Relaxed point defects in Ca2PbO4 (Pbam)

Each is one defect in a periodic cell, named by the atoms that it adds and removes. Nearby atoms may have rearranged, and its site needn't be the most stable one. Unless it was free, the lattice is the bulk crystal's, which may come from another functional.

O in place of one Pb atom (Ca24O49Pb11, charge -1, atomic moments summing to 0.8 μB), loosely relaxed in r2SCAN:
84
Lattice="5.8328 -9.7811 0 5.8328 9.7811 0 5.8328 0 10.1607" pbc="T T T"
O 7.347 -4.461 0.004
Ca 5.407 -3.145 0.007
O 4.463 -0.464 0.016
O 7.194 0.481 0.022
Ca 3.371 1.779 0.004
Ca 6.277 3.115 0.015
O 4.324 4.432 0.01
O 7.338 5.344 0.016
O 4.353 -5.432 0.054
O 7.93 -6.871 1.707
Pb 8.746 -4.889 1.682
O 3.712 -2.922 1.69
O 9.572 -2.907 1.689
O 6.645 -1.983 1.686
Pb 5.857 0.007 1.7
O 5.043 1.982 1.706
O 7.958 2.91 1.701
Pb 8.753 4.886 1.686
O 6.738 7.681 1.686
O 10.798 1.578 1.87
O 10.85 0.126 1.999
Ca 8.297 -1.781 3.347
O 10.267 -0.277 3.272
Ca 6.313 -6.785 3.425
O 10.147 -5.336 3.387
O 7.349 -4.438 3.374
Ca 5.399 -3.131 3.372
Ca 11.253 -3.12 3.381
O 4.495 -0.463 3.358
O 7.27 0.451 3.392
Ca 3.394 1.816 3.415
Ca 6.247 3.141 3.388
O 10.158 4.338 3.364
O 7.335 5.334 3.37
Ca 8.335 8.136 3.396
Ca 9.117 1.856 3.47
O 13.295 0.501 3.715
O 9.567 -2.874 5.036
O 6.664 -1.996 5.041
O 9.563 6.862 5.045
O 7.95 -6.813 5.122
Pb 8.744 -4.852 5.083
O 12.468 -1.977 5.063
Pb 5.863 0.001 5.086
Pb 11.798 0.058 5.104
O 5.048 1.991 5.075
O 10.849 1.971 5.125
O 7.921 2.955 5.113
Pb 8.751 4.909 5.077
O 4.462 -0.483 6.674
O 10.304 -0.478 6.741
O 7.259 0.436 6.718
O 10.167 4.445 6.748
O 7.348 5.376 6.749
Ca 9.204 -8.034 6.777
O 10.163 -5.289 6.76
O 7.37 -4.41 6.787
Ca 11.245 -3.079 6.758
Ca 8.317 -1.774 6.77
Ca 14.183 -1.763 6.783
Ca 9.169 1.748 6.801
Ca 6.242 3.145 6.78
Ca 12.095 3.143 6.798
Ca 11.259 6.684 6.752
O 13.1 0.46 6.867
O 10.865 -7.759 8.432
O 6.658 -2.016 8.435
O 7.951 2.947 8.449
O 9.552 6.809 8.429
Pb 8.775 -4.9 8.486
O 9.575 -2.933 8.485
O 12.466 -1.983 8.465
Pb 5.834 -0.003 8.498
Pb 11.664 -0.008 8.479
O 10.861 1.971 8.47
O 13.785 2.929 8.477
Pb 8.749 4.879 8.455
O 15.862 -0.481 9.701
O 7.389 0.496 9.87
Ca 12.142 -6.844 10.15
Ca 14.14 -1.79 10.121
Ca 8.31 -1.655 10.118
Ca 15.026 1.647 10.139
Ca 11.216 6.74 10.115

O in place of one Pb atom (Ca24O49Pb11, charge -3, atomic moments summing to 0.9 μB), loosely relaxed in r2SCAN:
84
Lattice="5.8328 -9.7811 0 5.8328 9.7811 0 5.8328 0 10.1607" pbc="T T T"
O 7.343 -4.472 0.004
Ca 5.391 -3.152 0
O 4.463 -0.491 0.032
O 7.188 0.47 0.019
Ca 6.271 3.094 0.012
O 4.324 4.403 0.021
Ca 2.42 -1.7 0.052
Ca 5.451 6.742 0.06
O 11.015 1.046 1.333
O 7.936 -6.882 1.712
Pb 8.751 -4.908 1.694
O 3.764 -2.957 1.683
O 9.532 -2.926 1.689
O 6.647 -2.002 1.691
Pb 5.829 -0.026 1.694
O 5.034 1.966 1.698
O 7.993 2.874 1.688
Pb 8.741 4.882 1.697
O 6.742 7.594 1.683
O 10.817 2.307 1.843
Ca 11.279 -3.009 3.321
Ca 8.242 8.085 3.326
O 10.161 -5.365 3.371
O 7.36 -4.437 3.406
Ca 5.38 -3.105 3.39
Ca 8.312 -1.824 3.415
O 4.463 -0.506 3.358
O 7.198 0.463 3.362
Ca 9.192 1.645 3.445
Ca 3.366 1.768 3.397
Ca 6.287 3.088 3.382
O 10.196 4.46 3.397
O 7.346 5.253 3.41
Ca 6.332 -6.644 3.506
O 13.267 0.491 3.718
O 10.02 -0.47 3.795
Pb 11.678 -0.006 5.017
O 7.988 -6.831 5.128
Pb 8.797 -4.892 5.105
O 9.567 -2.955 5.112
O 6.653 -2.009 5.082
O 12.486 -2.015 5.113
Pb 5.842 -0.021 5.074
O 5.035 1.976 5.06
O 10.881 2.016 5.131
O 7.972 2.881 5.082
Pb 8.773 4.869 5.073
O 9.555 6.85 5.081
O 4.457 -0.476 6.692
O 7.232 0.453 6.698
Ca 9.193 -8.071 6.753
O 10.198 -5.346 6.79
O 7.358 -4.462 6.792
Ca 11.264 -3.121 6.766
Ca 8.336 -1.751 6.798
Ca 14.173 -1.747 6.76
O 13.065 0.45 6.846
Ca 9.189 1.718 6.789
Ca 6.278 3.094 6.754
Ca 12.106 3.089 6.811
O 10.186 4.427 6.768
O 7.355 5.314 6.755
Ca 11.256 6.654 6.783
O 10.282 -0.473 6.852
O 10.871 -7.773 8.41
O 6.64 -2.021 8.438
O 7.969 2.944 8.442
O 9.557 6.815 8.45
Pb 8.771 -4.913 8.471
O 9.563 -2.939 8.479
O 12.482 -2.015 8.475
Pb 5.848 -0.006 8.518
Pb 11.666 -0.027 8.468
O 10.865 1.976 8.488
O 13.788 2.884 8.453
Pb 8.769 4.881 8.458
O 15.8 -0.454 9.689
O 7.479 0.478 9.767
Ca 12.134 -6.794 10.134
Ca 14.131 -1.827 10.141
Ca 14.972 1.68 10.054
Ca 9.212 1.775 10.15
O 13.178 5.247 10.131
O 10.17 -5.389 10.153

Ca in place of one O atom (Ca25O47Pb12, charge +2), loosely relaxed in r2SCAN:
84
Lattice="5.8328 -9.7811 0 5.8328 9.7811 0 5.8328 0 10.1607" pbc="T T T"
Ca 6.195 -6.604 0.035
O 7.139 0.484 0.01
Ca 6.355 3.16 0.008
O 4.323 4.414 0.025
Ca 9.162 1.73 0.057
Ca 5.383 6.691 0.055
Ca 2.482 -2.186 0.167
Ca 3.57 2.177 0.174
Pb 11.936 0.128 1.587
O 7.915 -6.844 1.712
Pb 8.707 -4.847 1.74
O 9.529 -2.914 1.674
O 6.614 -1.96 1.665
Pb 5.783 -0.011 1.693
O 10.793 2.107 1.697
O 7.923 2.922 1.704
Pb 8.805 4.826 1.747
O 6.683 7.694 1.719
O 3.81 -3.003 1.762
O 5.093 1.989 1.772
Ca 8.365 -1.72 3.345
O 10.371 -0.447 3.276
Ca 9.208 1.742 3.341
Ca 6.234 -6.654 3.392
O 10.14 -5.351 3.366
O 7.34 -4.413 3.406
Ca 5.419 -3.106 3.416
Ca 11.257 -3.082 3.356
O 4.446 -0.481 3.378
O 7.254 0.436 3.365
Ca 3.341 1.764 3.428
Ca 6.257 3.145 3.409
O 7.354 5.358 3.396
Ca 8.308 8.004 3.423
O 13.156 0.437 3.527
O 10.15 4.441 3.465
O 9.59 -2.948 5.043
Pb 5.866 0.022 5.032
Pb 11.639 -0.02 5.029
O 7.934 -6.842 5.092
Pb 8.78 -4.915 5.057
O 6.626 -1.952 5.091
O 12.432 -1.996 5.142
O 5.012 1.954 5.093
O 10.892 1.971 5.055
O 7.915 2.942 5.054
Pb 8.696 4.92 5.071
O 9.538 6.857 5.124
Ca 9.289 2.066 6.609
Ca 9.132 -8 6.743
Ca 8.287 -2.055 6.655
O 4.337 -0.496 6.67
Ca 11.186 6.616 6.744
O 10.155 -5.396 6.766
O 7.362 -4.369 6.782
Ca 11.253 -3.192 6.782
Ca 14.098 -1.793 6.783
O 13.005 0.467 6.772
O 7.119 0.565 6.813
Ca 6.263 3.025 6.803
Ca 12.135 3.13 6.775
O 10.124 4.37 6.786
O 10.062 -0.358 6.867
O 7.346 5.273 6.854
Pb 5.461 -0.072 8.38
O 10.801 -7.805 8.499
Pb 8.781 -4.937 8.462
O 9.565 -2.942 8.453
O 12.421 -1.954 8.474
Pb 11.679 0.032 8.455
Ca 8.529 0.164 8.487
O 10.827 1.981 8.468
O 13.767 2.9 8.465
Pb 8.761 4.857 8.485
O 9.601 6.841 8.455
O 6.85 -1.678 8.572
O 7.973 2.734 8.56
O 10.152 -5.312 10.149
O 13.195 -4.444 10.13
Ca 14.108 -1.81 10.145
O 15.95 -0.495 10.072
O 9.991 -0.324 10.147
O 13.212 5.368 10.146
Ca 11.26 -3.159 10.158

Ca in place of one O atom (Ca25O47Pb12, charge +4), loosely relaxed in r2SCAN:
84
Lattice="5.8328 -9.7811 0 5.8328 9.7811 0 5.8328 0 10.1607" pbc="T T T"
O 7.389 -4.435 0.019
O 4.152 -0.285 -0.001
O 6.926 8.253 1.471
O 7.979 -7.066 1.589
O 10.819 1.94 1.63
Pb 8.767 -4.905 1.669
O 3.749 -2.957 1.682
O 9.633 -2.907 1.694
O 6.589 -1.951 1.661
Pb 5.858 0.038 1.658
Ca 2.721 0.257 1.698
O 5.023 1.993 1.682
O 7.943 2.916 1.671
Pb 8.794 4.849 1.68
Pb 11.298 -0.077 1.834
O 7.361 -4.498 3.299
Ca 5.417 -3.215 3.35
O 4.241 -0.337 3.271
O 7.359 5.411 3.344
Ca 6.257 -6.76 3.365
O 10.115 -5.407 3.377
Ca 8.248 -1.809 3.359
O 7.184 0.477 3.358
O 12.911 0.555 3.353
Ca 9.133 1.802 3.418
Ca 6.313 3.135 3.362
O 10.147 4.359 3.375
Ca 11.164 -3.216 3.455
O 10.129 -0.49 3.488
Ca 3.481 2.118 3.548
Ca 8.28 7.742 3.473
O 9.517 -2.937 5.047
O 6.579 -1.967 5.023
O 12.42 -1.962 5.035
Pb 5.785 -0.008 4.998
O 7.9 -6.829 5.102
Pb 8.675 -4.859 5.106
O 5.057 1.964 5.116
O 10.826 1.952 5.069
O 7.918 2.924 5.07
Pb 8.767 4.852 5.078
O 9.58 6.81 5.073
Pb 11.667 0.017 5.153
O 10.138 -5.399 6.713
Ca 11.231 -3.137 6.743
Ca 8.313 -1.761 6.715
O 4.361 -0.478 6.691
O 7.174 0.445 6.746
Ca 12.064 3.146 6.749
O 7.345 5.379 6.748
Ca 11.22 6.637 6.738
Ca 9.129 -8.018 6.764
O 7.33 -4.396 6.789
Ca 14.107 -1.795 6.767
O 10.232 -0.462 6.785
O 13.063 0.423 6.79
Ca 9.149 1.747 6.75
Ca 6.254 3.108 6.758
O 10.126 4.428 6.785
Pb 5.698 -0.063 8.294
Pb 8.792 -4.945 8.406
O 9.619 -2.993 8.37
O 10.942 1.992 8.382
Pb 8.716 4.944 8.407
O 10.886 -7.874 8.509
O 12.427 -1.971 8.488
O 6.65 -1.903 8.465
Pb 11.616 -0.011 8.455
O 7.912 2.934 8.463
O 13.791 2.908 8.453
O 9.564 6.891 8.463
Ca 8.382 -2.143 9.998
Ca 9.448 2.223 9.984
Ca 12.064 -6.587 10.144
O 10.158 -5.36 10.129
Ca 11.283 -3.187 10.142
Ca 14.121 -1.791 10.142
O 16.119 -0.502 10.125
O 13.027 0.448 10.131
Ca 14.978 1.758 10.13
Ca 12.199 3.183 10.134
O 10.168 4.444 10.134
O 13.221 5.407 10.135
Ca 11.228 6.685 10.122

Ca in place of one O atom (Ca25O47Pb12, charge -2), loosely relaxed in r2SCAN:
84
Lattice="5.8328 -9.7811 0 5.8328 9.7811 0 5.8328 0 10.1607" pbc="T T T"
O 7.015 0.55 0.011
O 3.997 -0.236 0.115
O 7.868 -7.291 1.535
Ca 2.052 0.261 1.511
Pb 10.869 -0.376 1.644
O 10.74 2.053 1.644
O 6.935 7.875 1.593
Pb 8.766 -4.869 1.685
O 3.83 -3.001 1.694
O 9.729 -2.589 1.684
O 6.589 -1.955 1.659
Pb 5.708 0.026 1.689
O 5.032 2.082 1.709
O 7.911 2.932 1.691
Pb 8.812 4.836 1.697
Ca 6.271 -6.788 3.313
O 4.31 -0.387 3.313
O 7.139 0.493 3.323
Ca 5.427 -3.187 3.399
Ca 11.254 -3.188 3.41
Ca 8.261 -1.763 3.407
Ca 9.174 1.826 3.393
Ca 6.304 3.111 3.4
O 10.156 4.384 3.405
O 7.41 5.393 3.367
O 7.239 -4.532 3.506
Ca 3.444 1.946 3.509
Ca 8.321 7.857 3.456
O 10.285 -5.35 3.583
O 13.226 0.449 3.614
O 9.965 -0.344 3.785
O 9.542 -2.911 5.049
O 6.616 -1.996 5.032
O 7.975 -6.869 5.118
Pb 8.736 -4.88 5.079
O 12.464 -1.989 5.072
Pb 5.845 -0.007 5.098
Pb 11.7 0.018 5.078
O 5.057 1.965 5.108
O 10.902 2.004 5.08
O 7.947 2.935 5.069
Pb 8.775 4.89 5.071
O 9.587 6.867 5.099
O 7.337 0.415 6.609
O 10.181 -5.295 6.733
Ca 11.254 -3.103 6.73
Ca 8.317 -1.769 6.74
Ca 9.181 1.734 6.698
Ca 12.105 3.161 6.719
O 10.159 4.451 6.718
O 7.351 5.365 6.709
Ca 9.211 -8.084 6.812
O 7.369 -4.436 6.775
Ca 14.209 -1.71 6.805
O 4.543 -0.464 6.792
O 10.287 -0.489 6.81
O 13.077 0.417 6.808
Ca 6.241 3.142 6.755
Ca 11.268 6.698 6.787
O 10.912 1.986 8.348
O 10.807 -7.612 8.397
Pb 8.809 -4.946 8.396
O 9.656 -2.975 8.399
O 6.699 -2.138 8.435
Pb 11.619 0.01 8.442
O 7.952 2.877 8.401
O 13.757 2.912 8.412
Pb 8.737 4.898 8.387
O 9.535 6.856 8.44
O 12.425 -1.945 8.477
Pb 6.01 0.109 8.589
O 15.636 -0.317 9.744
O 13.085 -4.48 9.933
O 10.319 4.408 9.87
Ca 8.351 -2.182 10.039
Ca 9.432 2.21 10.03
Ca 12.031 -6.625 10.112
O 10.139 -5.326 10.133
Ca 11.278 -3.196 10.128
Ca 14.088 -1.814 10.111
Ca 15.018 1.824 10.084
Ca 12.208 3.119 10.122
O 13.266 5.324 10.146
Ca 11.279 6.583 10.067

Ca in place of one O atom (Ca25O47Pb12, charge -4), loosely relaxed in r2SCAN:
84
Lattice="5.8328 -9.7811 0 5.8328 9.7811 0 5.8328 0 10.1607" pbc="T T T"
Ca 6.186 -6.677 0.038
Ca 8.285 -1.745 0.017
Ca 6.353 3.076 0.004
Ca 2.536 -2.16 0.136
O 7.093 0.606 0.109
Ca 9.159 1.813 0.074
Ca 3.578 2.257 0.117
Ca 5.455 6.588 0.066
O 7.213 -4.603 0.311
O 3.673 -0.114 0.281
O 4.476 4.45 0.267
O 9.857 -0.297 0.373
O 6.586 -1.939 1.636
Pb 11.862 0.118 1.574
O 3.85 -2.988 1.732
O 9.527 -2.911 1.692
Pb 5.711 0.022 1.66
O 7.93 2.944 1.739
Pb 8.831 4.837 1.737
O 6.706 7.632 1.702
O 7.954 -6.91 1.796
Pb 8.756 -4.888 1.773
O 5.079 2.035 1.824
O 10.784 2.2 1.763
Ca 8.37 -1.711 3.328
O 10.381 -0.484 3.332
O 7.234 0.4 3.328
Ca 9.21 1.658 3.329
Ca 6.237 -6.605 3.391
O 10.189 -5.295 3.423
Ca 5.434 -3.067 3.403
Ca 11.272 -3.066 3.354
O 4.472 -0.523 3.372
Ca 3.333 1.693 3.42
Ca 6.278 3.175 3.426
O 10.219 4.544 3.405
O 7.394 5.373 3.358
Ca 8.313 8.001 3.398
O 7.372 -4.384 3.452
O 13.177 0.369 3.585
O 8.024 2.877 4.943
O 9.617 -2.947 5.036
Pb 5.882 0.038 5.042
O 5.03 2.015 5.027
O 10.915 2.008 5.006
Pb 8.761 4.884 5.043
O 7.945 -6.842 5.066
Pb 8.794 -4.909 5.073
O 6.657 -1.977 5.075
O 12.454 -2.019 5.123
Pb 11.632 -0.014 5.072
O 9.545 6.878 5.103
O 4.215 -0.327 6.426
O 7.198 5.037 6.526
Ca 8.36 -1.961 6.648
O 9.939 -0.279 6.561
O 7.234 0.598 6.591
Ca 9.301 2.028 6.627
O 10.269 4.452 6.576
Ca 9.154 -7.963 6.747
O 10.145 -5.425 6.749
Ca 11.356 -3.288 6.744
Ca 14.132 -1.699 6.734
Ca 11.267 6.604 6.733
O 7.42 -4.389 6.775
O 12.996 0.474 6.772
Ca 6.279 2.881 6.834
Ca 12.117 3.087 6.772
Pb 8.817 -4.931 8.448
O 9.722 -2.976 8.435
O 12.736 -2.418 8.424
O 10.815 2.134 8.446
O 13.733 2.945 8.449
O 10.674 -7.704 8.501
O 7.052 -1.879 8.517
Pb 5.189 -0.296 8.512
Pb 11.505 -0.106 8.463
Pb 8.633 5.069 8.46
O 9.866 7.224 8.464
Ca 8.103 0.244 8.57
O 7.84 2.49 8.632
Ca 11.355 -3.235 10.136
O 13.274 5.325 10.143
O 10.149 -5.322 10.152

Ca in place of one O atom (Ca25O47Pb12, charge +3, atomic moments summing to 0.7 μB), loosely relaxed in r2SCAN:
84
Lattice="5.8328 -9.7811 0 5.8328 9.7811 0 5.8328 0 10.1607" pbc="T T T"
O 7.373 -4.442 0.021
O 10.18 -0.501 0.025
O 6.873 8.162 1.535
O 7.972 -7.068 1.584
O 10.807 1.957 1.638
Pb 8.765 -4.914 1.666
O 3.735 -2.95 1.685
O 9.609 -2.92 1.693
O 6.581 -1.955 1.665
Pb 5.846 0.031 1.68
Ca 2.69 0.215 1.678
O 4.999 1.982 1.677
O 7.934 2.906 1.674
Pb 8.781 4.847 1.682
Pb 11.279 -0.081 1.798
Ca 6.259 -6.759 3.35
O 7.349 -4.505 3.293
O 4.224 -0.355 3.272
O 12.932 0.563 3.349
O 10.119 -5.409 3.363
Ca 5.412 -3.2 3.355
Ca 11.176 -3.185 3.42
Ca 8.255 -1.805 3.359
O 7.179 0.47 3.359
Ca 9.131 1.792 3.41
Ca 6.303 3.131 3.363
O 10.148 4.374 3.375
O 7.355 5.41 3.352
O 10.141 -0.495 3.492
Ca 3.456 2.088 3.539
Ca 8.278 7.735 3.481
O 9.529 -2.933 5.033
O 6.588 -1.986 5.012
O 12.44 -1.958 5.048
Pb 5.795 -0.018 5.047
O 7.906 -6.831 5.098
Pb 8.687 -4.86 5.09
Pb 11.69 0.023 5.133
O 5.053 1.965 5.097
O 10.836 1.954 5.06
O 7.925 2.936 5.058
Pb 8.773 4.862 5.082
O 9.581 6.826 5.089
O 7.261 0.447 6.647
O 10.144 -5.372 6.7
Ca 11.241 -3.119 6.737
Ca 8.318 -1.766 6.712
Ca 9.164 1.757 6.728
Ca 6.25 3.121 6.746
Ca 12.078 3.148 6.743
O 7.341 5.376 6.744
Ca 9.168 -8.028 6.783
O 7.337 -4.404 6.769
Ca 14.156 -1.756 6.788
O 4.466 -0.462 6.792
O 10.259 -0.471 6.773
O 13.081 0.429 6.788
O 10.134 4.431 6.783
Ca 11.233 6.677 6.765
Pb 8.793 -4.946 8.401
O 9.628 -2.995 8.38
O 6.673 -2.006 8.438
Pb 5.89 0.037 8.413
O 10.934 1.993 8.38
O 7.907 2.932 8.446
O 13.773 2.916 8.447
Pb 8.707 4.935 8.404
O 10.826 -7.747 8.471
O 12.433 -1.964 8.486
Pb 11.611 -0.01 8.451
O 9.541 6.873 8.47
Ca 8.348 -2.16 9.992
Ca 9.418 2.196 9.973
Ca 12.045 -6.593 10.133
O 10.148 -5.338 10.142
Ca 11.266 -3.175 10.145
O 12.99 0.461 10.135
Ca 14.976 1.745 10.116
Ca 12.186 3.179 10.136
O 10.159 4.429 10.131
O 13.209 5.389 10.145
Ca 11.213 6.685 10.112
Ca 14.111 -1.804 10.154
O 9.962 -0.3 10.158

Ca in place of one O atom (Ca25O47Pb12, charge -1, atomic moments summing to 0.9 μB), loosely relaxed in r2SCAN:
84
Lattice="5.8328 -9.7811 0 5.8328 9.7811 0 5.8328 0 10.1607" pbc="T T T"
O 4.307 -5.354 0.003
O 7.038 0.527 0.007
O 7.42 5.347 0.004
O 3.997 -0.221 0.117
O 7.889 -7.201 1.545
Ca 2.061 0.35 1.504
O 10.82 1.883 1.638
O 6.869 8.021 1.568
Pb 8.75 -4.859 1.684
O 3.779 -2.974 1.695
O 9.771 -2.541 1.692
O 6.583 -1.967 1.66
Pb 10.845 -0.434 1.657
Pb 5.715 0.024 1.691
O 5.043 2.078 1.702
O 7.948 2.91 1.686
Pb 8.794 4.846 1.695
Ca 6.289 -6.799 3.339
O 4.303 -0.366 3.313
O 7.153 0.478 3.329
Ca 5.417 -3.198 3.388
Ca 11.231 -3.215 3.448
Ca 8.243 -1.769 3.414
Ca 9.171 1.808 3.402
Ca 6.311 3.107 3.392
O 10.154 4.354 3.373
O 7.395 5.402 3.35
O 7.237 -4.542 3.506
Ca 3.464 1.975 3.52
Ca 8.319 7.893 3.454
O 10.259 -5.376 3.579
O 13.205 0.484 3.593
O 10.019 -0.378 3.729
O 6.604 -2.001 5.027
O 7.965 -6.874 5.128
Pb 8.724 -4.885 5.091
O 9.534 -2.915 5.051
O 12.465 -1.983 5.065
Pb 5.836 -0.012 5.096
Pb 11.723 0.026 5.095
O 5.068 1.966 5.112
O 10.891 1.99 5.081
O 7.95 2.936 5.06
Pb 8.773 4.888 5.061
O 9.58 6.863 5.076
O 7.344 0.407 6.601
O 10.175 -5.295 6.743
Ca 11.249 -3.1 6.74
Ca 8.313 -1.781 6.738
Ca 9.181 1.738 6.705
Ca 6.237 3.148 6.749
Ca 12.101 3.165 6.731
O 10.153 4.452 6.711
O 7.346 5.367 6.696
Ca 9.212 -8.076 6.808
O 7.365 -4.434 6.787
Ca 14.204 -1.721 6.795
O 4.545 -0.463 6.81
O 10.289 -0.494 6.797
O 13.09 0.41 6.82
Ca 11.261 6.702 6.777
O 10.806 -7.63 8.405
Pb 8.806 -4.945 8.409
O 9.65 -2.979 8.417
O 6.695 -2.131 8.431
Pb 11.613 0.006 8.444
O 10.921 1.984 8.35
O 7.944 2.876 8.401
O 13.762 2.914 8.427
Pb 8.728 4.9 8.374
O 9.523 6.86 8.434
O 12.415 -1.95 8.482
Pb 6.055 0.117 8.564
O 15.708 -0.364 9.83
O 13.084 -4.475 9.929
O 10.307 4.409 9.869
Ca 8.341 -2.147 10.028
Ca 9.448 2.231 10.019
Ca 11.256 6.576 10.03
Ca 12.045 -6.619 10.091
Ca 11.264 -3.203 10.137
Ca 14.069 -1.828 10.109
Ca 15.022 1.801 10.077
Ca 12.216 3.122 10.13

Ca in place of one O atom (Ca25O47Pb12, charge -3, atomic moments summing to 0.9 μB), loosely relaxed in r2SCAN:
84
Lattice="5.8328 -9.7811 0 5.8328 9.7811 0 5.8328 0 10.1607" pbc="T T T"
Ca 8.274 -1.74 0.014
Ca 6.363 3.086 0.003
Ca 6.203 -6.684 0.053
O 7.151 0.56 0.13
Ca 9.17 1.785 0.077
Ca 3.592 2.283 0.135
Ca 5.429 6.598 0.097
Ca 2.532 -2.125 0.159
O 9.966 -0.353 0.242
O 7.213 -4.609 0.305
O 3.693 -0.102 0.287
O 4.476 4.458 0.286
O 6.577 -1.948 1.634
Pb 11.918 0.129 1.586
O 3.847 -2.997 1.72
O 9.511 -2.898 1.696
Pb 5.713 0.015 1.657
O 7.934 2.943 1.727
Pb 8.826 4.836 1.726
O 6.702 7.643 1.714
O 7.948 -6.909 1.798
Pb 8.745 -4.88 1.782
O 5.094 2.03 1.819
O 10.783 2.171 1.756
Ca 8.357 -1.723 3.341
O 10.375 -0.484 3.311
O 7.244 0.391 3.325
Ca 9.207 1.666 3.336
O 7.384 5.372 3.348
Ca 6.233 -6.605 3.396
O 10.179 -5.288 3.434
Ca 5.426 -3.073 3.393
Ca 11.261 -3.059 3.364
O 4.47 -0.524 3.378
Ca 3.334 1.695 3.415
Ca 6.268 3.182 3.418
O 10.204 4.531 3.397
Ca 8.308 7.995 3.408
O 7.367 -4.38 3.464
O 13.173 0.37 3.584
O 7.999 2.868 4.948
Pb 5.891 0.041 5.025
O 5.021 2.005 5.028
O 10.918 2.006 5.006
Pb 8.74 4.878 5.031
O 7.945 -6.836 5.075
Pb 8.789 -4.906 5.087
O 9.605 -2.944 5.062
O 6.645 -1.979 5.081
O 12.435 -2.018 5.131
Pb 11.614 -0.016 5.067
O 9.528 6.87 5.094
O 4.238 -0.351 6.45
O 7.197 5.041 6.535
O 9.919 -0.253 6.581
O 7.19 0.584 6.629
Ca 9.32 2.07 6.62
O 10.254 4.424 6.558
Ca 9.147 -7.976 6.736
Ca 8.34 -1.932 6.652
Ca 14.116 -1.712 6.732
Ca 11.23 6.561 6.683
O 10.144 -5.443 6.781
O 7.405 -4.372 6.799
Ca 11.341 -3.29 6.757
O 13.005 0.469 6.754
Ca 6.288 2.881 6.814
Ca 12.128 3.081 6.781
O 9.669 -2.943 8.443
O 12.736 -2.427 8.43
O 9.91 7.272 8.439
O 10.732 -7.852 8.499
Pb 8.801 -4.92 8.453
Pb 5.186 -0.349 8.456
Pb 11.531 -0.096 8.462
O 10.823 2.135 8.459
O 13.767 2.926 8.457
Pb 8.618 5.06 8.461
O 7.003 -1.719 8.567
Ca 8.19 0.311 8.558
O 7.861 2.555 8.618
O 10.15 -5.353 10.124
Ca 11.346 -3.244 10.132
O 13.262 5.352 10.129

Ca in place of one Pb atom (Ca25O48Pb11, charge -2), loosely relaxed in r2SCAN:
84
Lattice="5.8328 -9.7811 0 5.8328 9.7811 0 5.8328 0 10.1607" pbc="T T T"
Ca 6.233 -6.696 0.029
O 7.342 -4.436 0.004
Ca 2.454 -1.762 0.024
O 4.452 -0.488 0
O 7.216 0.485 0
Ca 9.214 1.758 0.024
O 4.328 4.436 0.005
Ca 5.437 6.692 0.029
O 7.951 -6.863 1.691
Pb 8.751 -4.891 1.691
O 3.762 -2.94 1.691
O 9.552 -2.92 1.691
O 6.661 -1.961 1.691
Pb 5.833 -0.001 1.689
Ca 11.667 -0.001 1.691
O 5.009 1.96 1.692
O 10.8 2.094 1.691
O 7.907 2.937 1.691
Pb 8.75 4.89 1.689
O 6.701 7.686 1.691
Ca 6.232 -6.696 3.354
O 10.159 -5.347 3.378
O 7.342 -4.437 3.378
Ca 5.408 -3.104 3.389
Ca 11.269 -3.086 3.354
Ca 8.344 -1.756 3.398
O 4.454 -0.487 3.381
O 7.216 0.483 3.38
Ca 3.325 1.751 3.399
Ca 9.213 1.756 3.358
Ca 6.261 3.103 3.39
O 10.152 4.466 3.408
O 7.35 5.314 3.409
Ca 8.289 8.022 3.358
O 10.189 -0.45 3.506
O 13.145 0.444 3.507
Pb 11.666 -0.001 5.034
O 7.947 -6.847 5.087
Pb 8.751 -4.891 5.069
O 9.555 -2.936 5.087
O 6.654 -1.97 5.081
O 12.477 -1.995 5.101
Pb 5.834 -0.001 5.085
O 5.016 1.968 5.081
O 10.857 1.994 5.1
O 7.941 2.917 5.088
Pb 8.751 4.89 5.086
O 9.562 6.861 5.088
Ca 9.175 -8.02 6.782
O 10.157 -5.35 6.765
O 7.344 -4.436 6.765
Ca 11.242 -3.114 6.761
Ca 8.327 -1.764 6.783
Ca 14.161 -1.764 6.759
O 4.44 -0.465 6.756
O 10.272 -0.465 6.787
O 7.229 0.463 6.754
O 13.062 0.462 6.787
Ca 9.175 1.761 6.76
Ca 6.26 3.112 6.781
Ca 12.092 3.111 6.762
O 10.158 4.431 6.779
O 7.343 5.347 6.779
Ca 11.242 6.666 6.78
O 10.858 -7.788 8.441
O 6.643 -1.997 8.442
Pb 8.752 -4.893 8.461
O 9.561 -2.92 8.454
O 12.487 -1.97 8.461
Pb 5.836 -0.002 8.51
Pb 11.665 -0.001 8.457
O 10.848 1.969 8.462
O 7.947 2.934 8.456
O 13.774 2.916 8.454
Pb 8.751 4.89 8.474
O 9.556 6.845 8.456
O 16.02 -0.445 10.036
O 7.313 0.444 10.037
O 10.155 -5.316 10.134
Ca 14.178 -1.756 10.144
Ca 9.157 1.751 10.144
O 13.182 5.314 10.133
Ca 11.24 -3.103 10.153
Ca 12.094 3.101 10.153
